Relaxed structures: In0.375Ga0.625As0.375P0.625/Al0.0625Ga0.9375As on GaAs(001)

Each layer is strained to the substrate's lattice, and an alloy is one quasirandom cell.

A superlattice of the two layers (Al2As34Ga37In9P14), relaxed in r2SCAN:
96
Lattice="7.9917 0 0 0 7.9917 0 0 0 34.0965" pbc="T T T"
Ga 0 3.943 0.603
Ga 4.002 3.964 0.627
Ga 4.042 0.055 0.681
In 7.962 0.051 0.704
As 1.992 3.897 2.021
As 6.004 3.901 2.023
P 5.889 0.12 2.137
As 2.113 0.109 2.157
In 5.99 6.017 3.527
Ga 2.027 2.046 3.617
Ga 5.965 1.998 3.565
In 1.997 5.956 3.585
P 7.978 1.991 4.874
P 4.014 2.096 4.97
P 7.971 6.019 5.051
As 4.015 5.9 5.17
In 3.997 0.094 6.543
In 7.99 0.051 6.529
Ga 4.05 3.9 6.506
In 7.942 3.961 6.477
As 2.102 3.964 7.959
P 5.888 3.96 7.967
P 2.001 0.023 8.078
P 5.99 0.021 8.077
Ga 5.959 2.023 9.343
Ga 2.078 6.007 9.349
Ga 5.914 5.958 9.304
Ga 2.026 1.981 9.387
P 7.976 2.086 10.591
As 7.979 5.891 10.643
P 4.008 1.988 10.714
P 4.013 6.006 10.759
Ga 3.997 3.964 12.041
Ga 4.047 0.038 12.092
In 7.939 0.068 12.084
Ga 7.988 3.904 12.052
As 2.086 0.096 13.533
As 1.996 3.883 13.453
As 5.99 3.889 13.457
P 5.898 0.106 13.553
In 6.01 6.008 14.948
Ga 2.017 2.008 15.022
Ga 5.96 1.979 14.989
In 1.967 5.964 14.983
P 7.978 1.989 16.326
P 3.996 2.005 16.379
As 4 5.977 16.55
P 7.975 5.99 16.518
Al 7.987 0.035 17.729
Ga 7.978 3.947 17.733
Ga 3.992 0.078 17.795
Ga 4.002 3.904 17.812
As 1.977 0.035 19.172
As 6.008 0.035 19.175
As 1.976 3.959 19.174
As 6.009 3.958 19.191
Ga 1.982 1.996 20.617
Ga 6.005 1.993 20.625
Ga 1.993 5.994 20.551
Ga 5.994 5.997 20.557
As 0 1.996 22.034
As 3.992 1.999 22.009
As 0 5.994 21.981
As 3.993 5.993 21.973
Ga 0 4.006 23.414
Ga 3.995 4.003 23.405
Ga 0 7.981 23.414
Ga 3.994 7.986 23.405
As 2 4.002 24.821
As 5.991 4.001 24.821
As 1.998 7.989 24.82
As 5.993 7.989 24.819
Ga 1.997 1.999 26.23
Ga 5.996 2 26.231
Ga 1.997 5.996 26.23
Ga 5.996 5.995 26.231
As 3.996 1.993 27.643
As 0.002 5.998 27.645
As 3.996 6.004 27.63
As 0.002 1.999 27.655
Ga 3.994 4.008 29.028
Ga 0.006 4.006 29.064
Al 0.003 7.987 29.063
Ga 3.998 7.985 29.061
As 5.975 4.016 30.446
As 2.023 4.015 30.463
As 2.003 7.979 30.475
As 5.995 7.979 30.473
Ga 5.977 2.014 31.836
Ga 2.029 2.004 31.851
Ga 2.022 5.994 31.918
Ga 5.981 5.985 31.904
As 0.001 2.064 33.186
As 4.01 1.995 33.282
As 0 5.927 33.293
As 4.009 6.014 33.373
